Relaxed structures: P63/mcm Ta5N6(0001) on Fm-3m Cu(111)

1 cell of Ta5N6(0001) on 4 of Cu(111), with [2-1-10] along [10-1]; the film is strained by −2.5% and −2.5% in the plane and +1.9% along its normal. The learned potential PET-MAD placed the film on the substrate, for up to three pairs of terminations. DFT then relaxed up to 6 Å on each side of the interface, with the rest of the substrate held and the rest of the film rigid, and the same atoms of each slab alone.

The interface (24 Cu, 18 N and 15 Ta atoms), relaxed in r2SCAN+rVV10:
57
Lattice="5.0479 0 0 -2.5239 4.3716 0 0 0 40.96" pbc="T T F"
Cu 1.262 0.724 6.623
Cu 3.787 0.724 6.623
Cu 0.001 2.909 6.623
Cu 2.525 2.909 6.623
Cu 0 1.452 8.651
Cu 2.524 1.452 8.651
Cu -1.262 3.638 8.651
Cu 1.262 3.638 8.651
Cu 0.005 0.002 10.683
Cu 2.529 0.002 10.683
Cu -1.257 2.188 10.683
Cu 1.267 2.188 10.683
Cu 1.269 0.733 12.724
Cu 3.794 0.733 12.725
Cu 0.006 2.919 12.74
Cu 2.531 2.92 12.723
Cu 0.029 1.44 14.783
Cu 2.552 1.455 14.763
Cu -1.248 3.645 14.777
Cu 1.3 3.645 14.78
Cu -1.225 2.17 16.802
Cu 1.303 2.18 16.807
Cu 0.034 4.37 16.791
Cu -2.486 4.361 16.922
Ta -0.004 2.968 19.099
N 1.693 0.003 20.147
N 1.63 2.977 20.148
N -0.812 1.547 20.153
Ta 3.371 0.101 21.475
Ta 0.876 1.473 21.474
Ta 3.312 2.949 21.474
N 1.681 0.04 22.844
N -0.836 1.517 22.841
N 1.667 2.968 22.841
Ta -0.005 0.052 24.088
Ta -0.003 2.967 24.056
N 3.373 0.035 25.367
N 0.818 1.509 25.366
N -1.676 2.982 25.369
Ta 1.696 0.085 26.719
Ta 4.168 1.506 26.72
Ta 1.7 2.936 26.718
N 3.373 0.033 28.069
N 0.818 1.507 28.071
N -1.675 2.986 28.07
Ta -0.006 0.047 29.389
Ta -0.001 2.962 29.384
N 1.681 0.036 30.68
N -0.835 1.514 30.68
N 1.668 2.968 30.68
Ta 3.37 0.091 32.017
Ta 0.872 1.476 32.018
Ta 3.321 2.95 32.018
N 1.697 0.005 33.394
N -0.814 1.539 33.387
N 1.635 2.973 33.39
Ta -0.003 2.96 34.335

The strained slab of P63/mcm Ta5N6(0001) alone (18 N and 15 Ta atoms), relaxed in r2SCAN+rVV10:
33
Lattice="5.0479 0 0 -2.5239 4.3716 0 0 0 28.8" pbc="T T F"
Ta -0.003 2.976 6.833
N 1.684 0.029 7.776
N -0.819 1.54 7.779
N 1.649 2.986 7.776
Ta 3.373 0.111 9.142
Ta 0.877 1.482 9.141
Ta 3.312 2.959 9.141
N 1.68 0.038 10.498
N -0.825 1.529 10.497
N 1.657 2.984 10.496
Ta -0.006 0.055 11.774
Ta -0.006 2.975 11.755
N 3.371 0.041 13.047
N 0.816 1.516 13.046
N -1.678 2.988 13.05
Ta 1.694 0.091 14.399
Ta 4.166 1.512 14.4
Ta 1.698 2.942 14.398
N 3.371 0.039 15.75
N 0.815 1.513 15.751
N -1.677 2.993 15.75
Ta -0.008 0.053 17.07
Ta -0.003 2.968 17.065
N 1.679 0.043 18.36
N -0.837 1.521 18.361
N 1.666 2.974 18.36
Ta 3.368 0.097 19.697
Ta 0.87 1.482 19.698
Ta 3.319 2.956 19.698
N 1.694 0.011 21.075
N -0.816 1.545 21.067
N 1.633 2.979 21.07
Ta -0.005 2.966 22.016
